Relaxed point defects in Pd15Sb (P4/mmm)

Each is one defect in a periodic cell, named by the atoms that it adds and removes. Nearby atoms may have rearranged, and its site needn't be the most stable one. Unless it was free, the lattice is the bulk crystal's, which may come from another functional.

One interstitial H atom (HPd30Sb2, net moment 5.6 μB), relaxed in r2SCAN with the lattice free:
33
Lattice="-5.5874 -5.5877 -0.0043 0 -5.5818 7.849 0 22.3391 -15.6893" pbc="T T T"
Pd -4.205 15.358 -13.734
Pd -1.399 18.16 -13.725
Sb -2.802 13.952 -11.761
Pd -4.182 12.552 -9.818
Pd -1.392 15.357 -9.814
Pd -5.585 5.637 -7.878
Pd -5.585 8.386 -7.851
Pd -5.585 11.156 -7.857
Pd -2.804 11.171 -7.853
Pd -2.778 13.959 -7.849
Pd -4.184 6.99 -5.881
Pd -1.46 9.778 -5.85
Pd -5.585 -0.002 -3.922
Pd -5.585 2.784 -3.931
Pd -5.585 5.587 -3.925
Pd -2.775 5.59 -3.917
Pd -4.188 1.401 -1.968
Pd -4.19 4.187 -1.97
Pd -1.4 4.189 -1.959
Pd -1.395 6.989 -1.964
Pd -5.585 -2.859 -0.048
Pd -2.778 0.002 -0.008
Pd -2.805 2.789 -0.005
H -5.585 -1.411 0.957
Pd -4.19 -4.202 1.954
Pd -4.123 -1.391 1.994
Pd -1.377 -1.393 1.959
Pd -1.393 1.386 1.958
Pd -5.585 -8.377 3.926
Pd -2.808 -5.58 3.928
Sb -2.781 -2.799 3.933
Pd -4.183 -6.98 5.886
Pd -1.401 -4.199 5.875
